Relaxed surfaces of Y27Ge53 (C2)

Miller indices refer to the conventional cell with roughly a = 6.8 Å, b = 11.7 Å, c = 42.3 Å, beta = 96.1°. A slab's termination, or an adsorbate's site, needn't be the most stable one. Unless it was free, the lattice is the bulk crystal's, which may come from another functional.

A (110) slab (106 Ge and 54 Y atoms), relaxed in LDA with the first 60 atoms held:
160
Lattice="6.7539 0 0 2.2484 41.9603 0 0 0 26.9411" pbc="T T F"
Ge 1.112 10.718 11.355
Ge 6.997 36.255 11.351
Y 3.347 8.692 11.542
Y 2.203 30.091 11.488
Ge 1.107 6.662 11.745
Ge 4.482 28.174 11.675
Ge 5.381 10.773 11.78
Y 2.302 26.036 11.771
Y 3.332 4.623 11.929
Ge 1.116 2.579 12.117
Ge 4.485 24.102 12.057
Ge 6.978 28.051 12.107
Ge 3.612 40.428 12.055
Ge 6.772 23.166 12.206
Y 3.378 0.543 12.292
Ge 5.368 2.621 12.543
Ge 4.489 18.945 12.545
Ge 2.2 19.888 12.521
Ge 7.863 40.399 12.49
Y 6.671 16.993 12.626
Y 5.589 38.427 12.703
Ge 3.611 32.276 12.834
Ge 4.489 14.874 12.928
Ge 2.853 36.398 12.875
Y 6.769 12.954 13.095
Y 5.602 34.357 13.073
Ge 7.86 32.317 13.248
Ge 2.725 10.913 13.284
Ge 1.992 15.073 13.33
Y 6.749 8.874 13.474
Y 5.614 30.276 13.467
Ge 2.871 28.195 13.635
Ge 4.484 6.835 13.669
Y 5.485 26.226 13.806
Y 6.735 4.791 13.853
Ge 7.86 24.645 13.962
Ge 2.742 2.759 14.052
Ge 1.98 6.871 14.107
Ge 3.286 23.346 14.086
Y 0.08 0.719 14.188
Ge 7.864 21.705 14.242
Ge 5.688 20.064 14.4
Ge 6.961 36.538 14.401
Ge 4.483 40.65 14.424
Ge 1.113 18.765 14.522
Y 2.241 38.618 14.631
Y 3.489 17.182 14.661
Ge 5.36 11.059 14.82
Ge 4.471 36.567 14.809
Ge 6.968 40.752 14.836
Ge 6.104 15.215 14.855
Y 2.246 34.534 14.998
Y 3.358 13.139 15.076
Ge 1.112 11.093 15.238
Ge 6.977 28.336 15.152
Ge 4.484 32.511 15.188
Y 3.374 9.057 15.442
Y 2.255 30.453 15.361
Ge 5.374 2.839 15.596
Ge 4.485 28.461 15.565
Ge 4.994 25.654 7.526
Ge 1.277 6.295 7.655
Ge 6.51 27.628 7.699
Y 3.453 8.285 7.929
Ge 5.624 2.168 8.083
Y 2.059 25.612 8.135
Y 3.523 4.306 8.188
Ge 5.556 6.377 8.212
Ge 4.502 17.935 8.41
Ge 2.314 19.086 8.393
Ge 5.903 23.447 8.358
Ge 7.907 40.103 8.435
Y 3.519 0.192 8.491
Ge 3.445 36.06 8.718
Ge 2.266 14.627 8.901
Y 6.999 16.79 8.925
Ge 4.215 20.963 8.892
Ge 7.76 35.987 8.907
Y 5.665 38.018 8.957
Ge 2.228 10.645 9.107
Ge 3.639 40.189 9.091
Ge 3.705 27.762 9.197
Ge 7.918 31.941 9.174
Ge 4.713 10.546 9.278
Y 5.646 34.053 9.308
Y 6.82 12.584 9.405
Y 6.902 8.531 9.582
Y 5.711 29.873 9.582
Ge 7.938 27.939 9.691
Ge 2.066 2.308 9.765
Ge 2.555 6.451 9.812
Ge 3.615 23.515 9.793
Ge 3.615 31.984 9.783
Y 6.848 4.396 9.864
Ge 7.758 23.799 10.036
Ge 4.511 2.464 10.215
Ge 5.514 19.306 10.312
Y 5.766 25.927 10.307
Y 6.627 0.389 10.389
Ge 5.401 14.85 10.484
Ge 6.468 40.289 10.502
Ge 1.173 18.863 10.612
Y 2.214 38.252 10.653
Y 3.316 16.848 10.839
Ge 5.286 6.575 10.944
Ge 1.096 14.8 11.009
Ge 4.48 36.204 10.974
Y 3.352 12.801 11.083
Y 2.211 34.144 11.063
Ge 6.491 32.134 11.247
Ge 5.859 7.021 15.666
Y 3.422 4.993 15.828
Y 2.242 26.428 15.833
Ge 1.109 3.01 15.957
Ge 4.466 24.45 15.975
Ge 7.069 32.581 15.993
Ge 6.869 23.809 16.132
Y 3.209 0.902 16.266
Ge 3.035 40.85 16.395
Ge 2.04 15.328 16.487
Ge 4.506 19.273 16.467
Ge 2.1 19.923 16.523
Y 5.562 38.789 16.595
Y 6.753 17.35 16.682
Ge 7.789 36.779 16.711
Ge 4.536 15.289 16.78
Y 6.743 13.311 16.952
Ge 2 7.143 17.116
Ge 3.026 32.694 17.111
Y 5.508 34.767 17.079
Ge 3.472 36.811 17.117
Ge 4.479 11.17 17.214
Y 6.681 9.26 17.313
Y 5.451 30.611 17.338
Y 5.638 26.588 17.533
Y 6.688 5.107 17.631
Ge 2.021 11.271 17.605
Ge 7.657 28.668 17.632
Ge 4.45 7.17 17.751
Ge 3.384 28.488 17.829
Ge 6.885 40.996 17.841
Y 6.666 1.136 17.956
Ge 4.574 3.181 18.015
Ge 7.825 24.927 18.143
Ge 2.142 3.051 18.219
Ge 3.454 24.934 18.227
Y 3.328 17.447 18.434
Y 2.09 39.002 18.39
Ge 4.384 41.043 18.493
Y 3.498 13.505 18.742
Ge 1.156 19.227 18.721
Ge 6.797 32.772 18.713
Y 2.047 34.851 18.713
Ge 5.522 19.177 18.774
Ge 1.276 15.392 18.914
Ge 6.727 36.971 18.875
Ge 5.595 15.66 19.018
Y 2.16 30.863 19.018
Ge 5.858 11.505 19.142
Ge 4.32 32.843 19.258

A (110) slab (106 Ge and 54 Y atoms), relaxed in LDA with the first 67 atoms held:
160
Lattice="6.7539 0 0 2.2484 41.9603 0 0 0 28.5141" pbc="T T F"
Ge 1.114 14.767 11.931
Y 3.341 12.773 12.099
Y 2.223 34.171 12.055
Ge 5.377 6.611 12.25
Ge 6.246 32.132 12.249
Ge 1.112 10.718 12.309
Ge 6.997 36.255 12.305
Y 2.203 30.091 12.442
Y 3.347 8.692 12.496
Ge 4.482 28.174 12.629
Ge 1.107 6.662 12.699
Ge 5.381 10.773 12.734
Y 2.302 26.036 12.725
Y 3.332 4.623 12.882
Ge 4.485 24.102 13.01
Ge 3.612 40.428 13.009
Ge 1.116 2.579 13.071
Ge 6.978 28.051 13.061
Y 3.378 0.543 13.246
Ge 6.772 23.166 13.16
Ge 7.863 40.399 13.444
Ge 5.368 2.621 13.497
Ge 4.489 18.945 13.499
Ge 2.2 19.888 13.474
Y 6.671 16.993 13.58
Y 5.589 38.427 13.657
Ge 3.611 32.276 13.788
Ge 2.853 36.398 13.828
Ge 4.489 14.874 13.882
Y 6.769 12.954 14.049
Y 5.602 34.357 14.027
Ge 2.725 10.913 14.238
Ge 7.86 32.317 14.202
Ge 1.992 15.073 14.284
Y 6.749 8.874 14.428
Y 5.614 30.276 14.42
Ge 4.484 6.835 14.623
Ge 2.871 28.195 14.588
Y 6.735 4.791 14.807
Y 5.485 26.226 14.759
Ge 7.86 24.645 14.916
Ge 2.742 2.759 15.006
Ge 3.286 23.346 15.04
Y 0.08 0.719 15.142
Ge 1.98 6.871 15.061
Ge 7.864 21.705 15.196
Ge 5.688 20.064 15.354
Ge 6.961 36.538 15.355
Ge 4.483 40.65 15.378
Ge 1.113 18.765 15.476
Y 3.489 17.182 15.615
Y 2.241 38.618 15.585
Ge 5.36 11.059 15.773
Ge 6.104 15.215 15.808
Ge 4.471 36.567 15.763
Ge 6.968 40.752 15.789
Y 3.358 13.139 16.03
Y 2.246 34.534 15.951
Ge 6.977 28.336 16.105
Ge 4.484 32.511 16.142
Ge 1.112 11.093 16.191
Y 2.255 30.453 16.314
Y 3.374 9.057 16.396
Ge 5.374 2.839 16.55
Ge 4.485 28.461 16.518
Ge 6.084 7.015 16.58
Ge 6.97 32.532 16.572
Ge 1.204 18.205 7.403
Ge 5.546 18.575 7.586
Ge 1.274 14.371 7.855
Y 3.457 16.548 7.924
Ge 5.631 10.328 8.254
Y 3.548 12.458 8.38
Ge 5.541 14.505 8.434
Ge 1.216 6.266 8.667
Y 3.482 8.317 8.747
Ge 5.612 2.167 9.047
Y 3.458 4.278 9.118
Ge 4.511 20.595 9.131
Ge 5.445 6.333 9.322
Ge 2.337 19.119 9.443
Ge 7.9 40.097 9.388
Y 3.506 0.191 9.45
Y 7.006 16.594 9.74
Ge 3.438 36.022 9.681
Ge 4.659 18.161 9.93
Ge 7.756 36.01 9.863
Y 5.653 38.028 9.909
Ge 2.131 10.512 9.998
Ge 2.611 14.666 9.975
Ge 3.628 40.193 10.049
Y 6.838 12.537 10.098
Ge 7.813 31.941 10.246
Y 5.636 34.069 10.254
Ge 4.567 10.549 10.41
Ge 3.429 27.718 10.422
Y 6.816 8.522 10.477
Ge 7.738 27.909 10.6
Y 5.646 29.878 10.61
Ge 2.027 2.307 10.706
Ge 3.455 23.951 10.724
Ge 3.592 31.998 10.741
Ge 2.585 6.466 10.754
Y 6.81 4.403 10.877
Ge 7.801 23.938 10.98
Y 5.66 25.86 11.024
Ge 4.483 2.469 11.169
Ge 5.302 14.742 11.19
Y 6.614 0.39 11.35
Ge 5.614 19.965 11.497
Ge 6.462 40.289 11.458
Ge 1.1 18.82 11.555
Y 2.21 38.254 11.614
Y 3.267 16.772 11.919
Ge 4.482 36.228 11.927
Y 3.433 5.003 16.806
Y 2.271 26.42 16.829
Ge 1.112 3.003 16.909
Ge 4.493 24.479 16.913
Ge 6.829 23.633 17.023
Y 3.216 0.903 17.224
Ge 2.027 15.303 17.332
Ge 3.037 40.847 17.346
Ge 4.625 19.299 17.537
Y 5.575 38.789 17.543
Y 6.707 17.389 17.608
Ge 2.257 19.095 17.7
Ge 7.817 36.768 17.665
Y 6.725 13.25 17.807
Ge 4.552 15.298 17.854
Y 5.551 34.759 17.966
Ge 1.997 7.159 18.087
Ge 2.996 32.695 18.075
Ge 3.511 36.815 18.082
Y 6.698 9.285 18.2
Ge 4.6 11.311 18.214
Y 5.524 30.658 18.342
Ge 2.173 11.25 18.425
Ge 7.787 28.738 18.436
Y 6.699 5.099 18.601
Ge 4.541 7.223 18.601
Y 5.626 26.672 18.563
Ge 3.493 28.69 18.79
Ge 6.901 40.994 18.788
Y 6.683 1.128 18.915
Ge 4.587 3.164 18.97
Ge 7.816 24.818 18.957
Ge 3.45 24.274 19.116
Ge 2.151 3.071 19.167
Y 2.107 38.998 19.341
Ge 4.393 41.032 19.442
Ge 6.888 32.835 19.541
Y 2.112 34.893 19.704
Ge 6.734 36.971 19.819
Y 2.128 30.877 20.108
Ge 4.368 32.87 20.17
Y 2.226 26.923 20.535
Ge 6.706 28.741 20.615
Ge 4.382 25.249 21.123
Ge 6.714 25.525 21.177

A (110) slab (159 Ge and 81 Y atoms), relaxed in LDA with the first 66 atoms held:
240
Lattice="6.7539 0 0 2.2484 41.9603 0 0 0 34.3385" pbc="T T F"
Ge 7.86 24.645 14.916
Ge 2.742 2.759 15.006
Ge 3.286 23.346 15.04
Y 0.08 0.719 15.142
Ge 1.98 6.871 15.061
Ge 7.864 21.705 15.196
Ge 5.688 20.064 15.354
Ge 6.961 36.538 15.355
Ge 4.483 40.65 15.378
Ge 1.113 18.765 15.476
Y 3.489 17.182 15.615
Y 2.241 38.618 15.585
Ge 5.36 11.059 15.773
Ge 6.104 15.215 15.808
Ge 4.471 36.567 15.763
Ge 6.968 40.752 15.789
Y 3.358 13.139 16.03
Y 2.246 34.534 15.951
Ge 6.977 28.336 16.105
Ge 4.484 32.511 16.142
Ge 1.112 11.093 16.191
Y 2.255 30.453 16.314
Y 3.374 9.057 16.396
Ge 5.374 2.839 16.55
Ge 4.485 28.461 16.518
Ge 6.084 7.015 16.58
Ge 6.97 32.532 16.572
Y 3.409 4.978 16.777
Y 2.286 26.417 16.822
Ge 1.118 3.01 16.944
Ge 6.772 23.521 16.917
Ge 4.484 24.466 16.893
Y 3.252 0.911 17.201
Ge 2.203 20.244 17.232
Ge 1.999 15.358 17.33
Ge 2.862 40.828 17.324
Ge 4.489 19.305 17.383
Y 5.618 38.791 17.468
Y 6.688 17.374 17.676
Ge 7.864 36.756 17.713
Ge 4.491 15.31 17.756
Y 6.719 13.316 17.923
Y 5.601 34.714 17.879
Ge 2.001 7.154 18.074
Ge 4.49 11.261 18.133
Ge 2.871 32.675 18.073
Ge 3.621 36.797 18.129
Y 6.725 9.234 18.32
Y 5.581 30.634 18.266
Ge 4.485 7.205 18.523
Y 5.679 26.579 18.549
Ge 7.86 28.716 18.454
Ge 2.005 11.316 18.559
Y 6.71 5.166 18.707
Ge 7.863 24.645 18.835
Ge 6.99 40.971 18.834
Ge 4.494 3.121 18.896
Ge 3.602 28.594 18.885
Ge 3.396 23.708 18.984
Y 6.756 1.086 19.07
Ge 1.992 3.164 19.321
Ge 1.113 19.488 19.323
Ge 5.578 20.431 19.299
Ge 4.487 40.942 19.269
Y 3.295 17.536 19.404
Y 2.213 38.97 19.481
Ge 1.257 18.266 7.517
Ge 1.299 14.364 7.824
Ge 5.6 18.605 7.876
Ge 5.559 14.462 8.071
Y 3.503 16.596 8.155
Ge 5.571 10.324 8.319
Y 3.543 12.51 8.453
Ge 1.276 6.255 8.566
Ge 5.561 6.28 8.748
Y 3.507 8.256 8.878
Ge 5.533 2.175 9.074
Y 3.501 4.346 9.216
Ge 4.466 20.621 9.297
Ge 7.804 40.071 9.313
Ge 3.527 40.094 9.465
Y 3.432 0.113 9.556
Ge 2.409 18.987 9.646
Y 6.953 16.534 9.716
Ge 3.434 35.99 9.662
Ge 7.704 35.999 9.807
Ge 2.138 10.513 10.029
Ge 7.779 31.884 10.043
Y 5.615 38.057 9.964
Y 6.789 12.519 10.072
Ge 2.358 14.638 10.06
Ge 3.505 31.954 10.185
Ge 4.833 18.315 10.332
Y 5.602 34.011 10.31
Y 6.797 8.515 10.425
Ge 3.426 27.843 10.41
Ge 4.547 10.551 10.496
Ge 7.709 27.936 10.532
Ge 4.869 14.651 10.554
Ge 2.026 2.347 10.678
Ge 3.5 24.013 10.675
Ge 7.84 24.2 10.718
Y 5.59 29.949 10.694
Y 6.762 4.377 10.846
Ge 2.259 6.465 10.829
Y 5.634 25.937 10.997
Y 6.672 0.368 11.247
Ge 4.45 2.383 11.231
Ge 4.811 6.506 11.195
Y 2.235 38.217 11.519
Ge 7.709 18.925 11.594
Ge 6.735 40.256 11.555
Ge 5.699 20.509 11.662
Y 2.213 34.149 11.921
Ge 4.453 36.192 11.919
Ge 4.206 40.311 11.9
Ge 7.475 14.734 11.958
Y 3.115 16.745 11.957
Y 3.269 12.775 12.153
Ge 6.951 36.238 12.243
Ge 1.036 10.701 12.292
Y 2.211 30.103 12.319
Ge 6.727 32.149 12.28
Y 3.26 8.641 12.544
Ge 4.227 32.172 12.62
Ge 0.634 6.642 12.706
Y 2.268 26.051 12.745
Ge 4.452 28.115 12.657
Ge 5.3 10.772 12.843
Y 3.251 4.657 12.91
Ge 6.867 23.416 12.883
Ge 1.097 2.491 13.031
Ge 4.465 24.076 12.963
Ge 6.949 28.106 12.979
Y 3.394 0.466 13.328
Ge 4.513 19.09 13.403
Ge 8.287 40.432 13.447
Ge 5.352 2.641 13.524
Ge 2.194 19.877 13.505
Y 6.63 17.049 13.592
Ge 4.597 14.898 13.689
Y 5.593 38.471 13.698
Ge 2.837 36.39 13.782
Y 6.778 12.927 14.102
Y 5.6 34.308 14.078
Ge 2.679 10.903 14.237
Ge 2.074 15.035 14.198
Ge 8.232 32.324 14.211
Ge 4.542 6.809 14.481
Y 6.758 8.899 14.468
Y 5.613 30.339 14.458
Ge 2.847 28.252 14.555
Y 6.756 4.755 14.849
Y 5.481 26.223 14.777
Ge 7.489 15.424 19.689
Ge 6.284 36.958 19.667
Y 3.377 13.509 19.801
Ge 6.819 32.85 19.783
Y 2.173 34.932 19.802
Ge 6.128 11.439 20.099
Y 3.372 9.358 20.202
Y 2.174 30.823 20.188
Ge 4.32 32.899 20.24
Ge 0.718 7.378 20.449
Ge 6.243 28.76 20.423
Y 3.353 5.394 20.572
Y 2.107 26.803 20.577
Ge 4.472 25.19 20.727
Y 3.505 1.221 20.931
Ge 6.124 3.339 20.871
Ge 6.615 23.855 20.874
Ge 4.279 22.167 21.033
Ge 4.832 15.651 21.112
Ge 3.675 37.084 21.056
Ge 8.267 41.209 21.216
Ge 4.531 19.406 21.32
Ge 2.176 20.329 21.42
Y 5.698 39.23 21.351
Y 6.859 17.691 21.456
Ge 2.298 15.707 21.572
Ge 7.93 37.144 21.609
Ge 2.04 11.578 21.666
Y 5.694 35.063 21.757
Y 6.778 13.654 21.937
Ge 3.6 28.95 21.876
Ge 4.739 7.537 22.034
Ge 4.533 11.617 21.973
Ge 8.297 33.097 21.966
Y 5.675 31.083 22.116
Ge 1.98 3.447 22.385
Ge 2.234 7.561 22.37
Y 6.755 9.606 22.353
Ge 7.873 29.087 22.354
Y 5.629 26.98 22.619
Ge 4.473 3.519 22.721
Y 6.743 5.56 22.735
Ge 7.833 25.065 22.695
Ge 4.136 41.378 22.66
Ge 3.382 24.15 22.761
Y 6.628 1.493 23.149
Ge 6.678 41.411 23.106
Y 3.36 17.78 23.321
Ge 4.423 37.33 23.401
Y 3.389 13.804 23.541
Ge 4.142 33.241 23.487
Y 2.193 39.351 23.458
Ge 5.498 15.845 23.6
Ge 1.201 19.535 23.578
Ge 5.574 19.469 23.618
Ge 1.2 15.797 23.834
Ge 6.679 33.263 23.848
Y 2.166 35.348 23.862
Ge 6.835 37.378 23.865
Y 3.372 9.773 23.952
Ge 1.282 11.827 24.103
Ge 5.556 11.845 24.225
Ge 4.441 29.272 24.201
Y 2.162 31.246 24.224
Y 3.348 5.696 24.344
Y 2.25 27.251 24.377
Ge 5.453 7.759 24.467
Ge 1.185 7.795 24.61
Y 3.281 1.652 24.664
Ge 4.393 25.291 24.702
Ge 6.881 29.258 24.664
Ge 1.228 3.716 24.823
Ge 6.784 24.782 24.892
Ge 5.492 3.698 24.984
Y 5.447 39.62 25.051
Ge 3.437 41.633 25.13
Y 5.448 35.395 25.437
Ge 7.708 41.568 25.354
Ge 3.401 37.533 25.585
Y 5.455 31.502 25.828
Ge 3.394 33.471 25.937
Ge 7.673 33.489 26.109
Y 5.474 27.441 26.32
Ge 3.331 29.444 26.35
Ge 7.733 25.876 26.847
Ge 3.32 25.818 26.921

A (010) slab (106 Ge and 54 Y atoms), relaxed in LDA with the first 58 atoms held:
160
Lattice="6.7549 0 0 -2.2588 41.7793 0 0 0 25.5879" pbc="T T F"
Ge 4.756 2.046 10.467
Ge 4.76 10.233 10.454
Ge -0.264 31.546 10.454
Ge -0.26 39.733 10.467
Ge 1.371 6.135 11.586
Ge 1.374 14.371 11.565
Ge 3.122 27.408 11.565
Ge 3.125 35.644 11.586
Ge 1.164 19.241 11.924
Ge 3.332 22.538 11.924
Y 3.377 0 11.969
Ge 0.654 1.98 11.992
Y 3.369 4.096 12.017
Ge 5.624 6.137 11.989
Y 3.37 8.183 12.001
Ge 0.639 10.237 11.999
Y 3.353 12.284 11.997
Ge 5.633 14.211 11.988
Ge 5.63 18.299 11.986
Ge -1.134 23.48 11.986
Ge -1.137 27.569 11.988
Y 1.143 29.496 11.997
Ge 3.858 31.543 11.999
Y 1.126 33.596 12.001
Ge -1.127 35.642 11.989
Y 1.127 37.683 12.017
Ge 3.842 39.799 11.992
Y 3.451 16.347 12.089
Y 1.045 25.432 12.089
Ge 4.755 2.044 13.499
Ge 4.74 10.234 13.51
Ge -0.243 31.546 13.51
Ge -0.259 39.736 13.499
Y 0.058 16.347 13.825
Y 4.439 25.432 13.825
Ge 2.26 2.043 13.935
Y 0.039 4.088 13.906
Ge 2.262 6.144 13.947
Y 0.021 8.185 13.936
Ge 2.254 10.218 13.937
Ge 2.255 14.285 13.935
Ge 2.253 18.297 13.937
Ge 2.243 23.482 13.937
Ge 2.241 27.494 13.935
Ge 2.242 31.561 13.937
Y 4.475 33.594 13.936
Ge 2.234 35.635 13.947
Y 4.457 37.691 13.906
Ge 2.236 39.736 13.935
Y 0.025 12.284 13.957
Ge 4.54 19.241 14
Ge -0.044 22.539 14
Y 4.471 29.496 13.957
Y 0 0 14.065
Ge 4.752 6.133 14.377
Ge 4.747 14.371 14.36
Ge -0.251 27.408 14.36
Ge -0.256 35.646 14.377
Ge 1.197 1.986 7.83
Ge 1.189 10.191 7.833
Ge 5.666 18.034 7.765
Ge -1.17 23.745 7.765
Ge 3.307 31.588 7.833
Ge 3.299 39.794 7.83
Ge 5.626 14.413 7.895
Ge 1.289 18.647 7.904
Ge 3.207 23.132 7.904
Ge -1.13 27.367 7.895
Ge 5.488 2.023 7.995
Ge 5.613 6.132 7.951
Ge 5.5 10.286 7.998
Ge -1.004 31.493 7.998
Ge -1.117 35.647 7.951
Ge -0.992 39.756 7.995
Y 3.381 16.436 8.085
Y 1.115 25.343 8.085
Y 3.418 4.031 8.196
Y 3.418 8.257 8.219
Y 3.381 12.259 8.246
Y 1.115 29.52 8.246
Y 1.079 33.522 8.219
Y 1.078 37.748 8.196
Y 3.377 0 8.329
Ge 1.384 6.137 8.539
Ge 1.347 14.347 8.528
Ge 3.149 27.433 8.528
Ge 3.112 35.642 8.539
Ge 2.248 20.89 9.277
Ge 4.542 18.984 9.826
Ge -0.046 22.795 9.826
Y 0 0 9.897
Y -0.048 4.101 9.995
Ge 4.159 6.138 10.008
Y -0.04 8.175 9.978
Y -0.03 12.307 9.961
Ge 4.203 14.379 9.996
Ge 0.293 27.4 9.996
Y 4.526 29.472 9.961
Y 4.536 33.604 9.978
Ge 0.337 35.642 10.008
Y 4.544 37.679 9.995
Ge 2.242 2.113 10.078
Ge 2.243 10.252 10.081
Y -0.097 16.394 10.053
Ge 2.252 17.998 10.115
Ge 2.244 23.782 10.115
Y 4.593 25.385 10.053
Ge 2.253 31.527 10.081
Ge 2.254 39.666 10.078
Ge 5.594 2.138 15.839
Ge 5.585 10.258 15.842
Ge 5.625 18.013 15.808
Ge -1.129 23.766 15.808
Ge -1.089 31.521 15.842
Ge -1.098 39.642 15.839
Y 3.377 0 15.931
Ge 0.768 6.137 15.882
Y 3.344 12.294 15.936
Ge 0.819 14.388 15.918
Y 3.267 16.422 15.866
Y 1.229 25.358 15.866
Ge 3.677 27.391 15.918
Y 1.152 29.485 15.936
Ge 3.728 35.643 15.882
Y 3.324 4.074 15.964
Y 3.321 8.22 15.965
Y 1.175 33.559 15.965
Y 1.172 37.705 15.964
Ge 1.172 18.98 16.112
Ge 3.324 22.799 16.112
Ge 1.306 2.049 16.255
Ge 1.279 10.262 16.274
Ge 3.217 31.518 16.274
Ge 3.19 39.731 16.255
Ge -1.129 20.89 16.669
Ge 4.671 6.147 17.334
Ge -0.175 35.633 17.334
Ge 4.66 14.377 17.366
Ge -0.164 27.402 17.366
Y 0 0 17.673
Y -0.123 4.109 17.712
Y -0.116 8.186 17.702
Y -0.143 12.347 17.691
Y 4.639 29.432 17.691
Y 4.612 33.593 17.702
Y 4.619 37.671 17.712
Y -0.036 16.444 17.833
Y 4.532 25.335 17.833
Ge 4.544 1.929 18.009
Ge 2.148 6.141 17.977
Ge 4.507 10.259 18.006
Ge 2.197 14.501 18.032
Ge 4.655 18.631 18.036
Ge -0.159 23.149 18.036
Ge 2.299 27.278 18.032
Ge -0.011 31.52 18.006
Ge 2.348 35.638 17.977
Ge -0.048 39.85 18.009
Ge 2.274 18.014 18.186
Ge 2.222 23.766 18.186

A (11-2) slab (106 Ge and 54 Y atoms), relaxed in LDA with the first 62 atoms held:
160
Lattice="6.7539 0 0 2.2464 42.5022 0 0 0 26.5326" pbc="T T F"
Y 6.723 8.042 11.116
Ge 7.857 40.135 11.147
Ge 5.686 19.27 11.231
Ge 6.976 27.58 11.215
Y 2.201 29.712 11.179
Ge 4.488 10.042 11.492
Ge 1.108 20.891 11.529
Y 5.703 42.152 11.476
Ge 6.244 31.728 11.553
Ge 3.588 40.121 11.57
Ge 1.997 14.203 11.842
Ge 3.284 22.513 11.829
Ge 6.118 1.649 11.904
Ge 2.003 9.978 11.916
Y 6.717 12.076 11.853
Y 2.221 33.741 11.925
Ge 7.858 23.796 12.066
Ge 4.489 14.04 12.238
Y 3.357 3.658 12.269
Y 5.483 25.359 12.348
Ge 4.484 35.751 12.325
Y 2.238 37.775 12.647
Ge 1.106 5.673 12.653
Y 6.686 16.047 12.728
Ge 2.869 27.299 12.724
Ge 6.995 35.677 12.736
Y 3.371 7.688 13.024
Ge 4.487 17.984 12.974
Ge 5.356 5.589 13.084
Ge 2.201 18.928 13.087
Y 5.612 29.347 13.132
Ge 3.609 31.444 13.072
Ge 6.236 39.774 13.067
Ge 1.996 1.303 13.411
Ge 6.101 9.701 13.4
Ge 7.858 31.369 13.482
Y 8.874 41.773 13.509
Ge 6.77 22.166 13.682
Ge 4.494 1.359 13.837
Y 3.391 11.716 13.778
Ge 4.482 23.082 13.918
Y 5.6 33.38 13.873
Ge 1.111 13.608 14.143
Y 6.785 3.297 14.216
Ge 6.975 27.019 14.221
Ge 2.851 35.397 14.241
Y 3.293 15.729 14.434
Y 2.284 24.978 14.385
Ge 2.706 5.311 14.584
Ge 5.368 13.689 14.585
Y 5.587 37.395 14.632
Ge 3.61 39.497 14.558
Ge 4.483 27.027 14.653
Ge 1.982 9.421 14.917
Ge 1.111 17.628 14.891
Y 6.749 7.325 14.967
Y 2.253 28.998 15.002
Ge 7.86 39.35 14.968
Ge 5.576 18.542 15.126
Ge 4.488 9.339 15.328
Ge 4.482 31.024 15.401
Y 5.624 41.428 15.354
Ge 2.441 10.812 7.604
Ge 5.53 2.363 7.823
Ge 1.24 2.391 7.939
Ge 3.489 24.535 7.869
Ge 7.85 24.507 7.934
Y 3.306 0.433 8.006
Ge 5.304 32.414 7.997
Y 6.903 12.781 8.177
Ge 4.614 14.769 8.259
Ge 6.884 36.45 8.295
Y 2.255 34.303 8.419
Y 3.429 4.29 8.613
Ge 5.535 6.404 8.64
Ge 3.42 27.869 8.56
Y 5.675 26.081 8.691
Y 6.752 16.815 8.799
Ge 2.292 18.498 8.814
Ge 7.767 28.065 8.797
Ge 2.101 14.735 8.901
Ge 6.814 40.475 8.894
Ge 4.656 18.713 8.98
Y 2.175 38.502 9.018
Ge 4.331 40.47 9.063
Ge 5.507 10.423 9.214
Y 3.425 8.456 9.257
Y 5.602 29.895 9.336
Ge 7.653 32.032 9.409
Ge 1.194 10.417 9.594
Y 8.985 42.491 9.587
Ge 6.906 23.166 9.82
Ge 3.574 32.01 9.888
Y 3.484 12.461 9.965
Ge 4.502 23.789 10.049
Ge 3.601 36.237 9.985
Ge 4.507 2.023 10.06
Y 5.692 34.262 10.153
Ge 1.974 1.972 10.333
Y 6.695 4.082 10.294
Ge 2.036 6.138 10.323
Ge 6.001 14.467 10.33
Y 2.282 25.699 10.417
Ge 7.908 36.119 10.451
Y 3.576 16.425 10.707
Y 5.653 38.134 10.694
Ge 4.486 6.043 10.78
Ge 4.453 27.75 10.848
Ge 1.157 18.047 11.033
Ge 6.846 30.872 15.597
Ge 1.126 0.924 15.705
Y 6.77 11.328 15.786
Ge 7.823 22.654 15.814
Y 2.26 32.937 15.909
Ge 6.982 35.052 15.878
Y 5.787 24.741 15.975
Ge 2.539 13.376 16.096
Ge 3.512 22.288 16.099
Ge 4.451 35.039 16.109
Ge 5.431 0.815 16.157
Y 3.331 2.889 16.193
Ge 5.37 4.996 16.154
Ge 1.137 4.941 16.426
Y 6.907 15.322 16.411
Ge 8.034 26.649 16.5
Y 2.249 37.047 16.53
Ge 4.524 17.038 16.806
Y 3.373 6.982 16.882
Y 5.661 28.528 16.877
Ge 4.531 39.096 16.907
Ge 4.804 20.27 17.013
Ge 2.194 17.845 17.131
Y 2.397 40.981 17.166
Ge 6.959 39.09 17.321
Ge 1.252 8.952 17.389
Y 3.355 10.99 17.449
Ge 5.53 9.001 17.591
Ge 5.427 13.065 17.606
Y 5.619 32.747 17.576
Ge 3.538 30.543 17.682
Ge 2.212 0.535 17.818
Y 6.83 2.66 17.869
Ge 6.585 22.016 17.902
Ge 7.778 30.68 17.86
Ge 4.243 26.124 18.026
Y 1.88 24.243 18.06
Ge 1.133 12.943 18.175
Ge 4.525 23.431 18.233
Y 5.558 36.672 18.242
Ge 3.414 34.678 18.342
Ge 7.714 34.654 18.261
Y 3.326 14.919 18.353
Ge 4.648 4.568 18.545
Y 6.734 6.534 18.485
Ge 2.184 4.582 18.647
Y 2.207 28.108 18.626
Ge 6.692 26.366 18.657
Ge 3.319 38.53 18.888
Ge 5.579 16.398 18.976
Ge 1.183 16.558 18.991
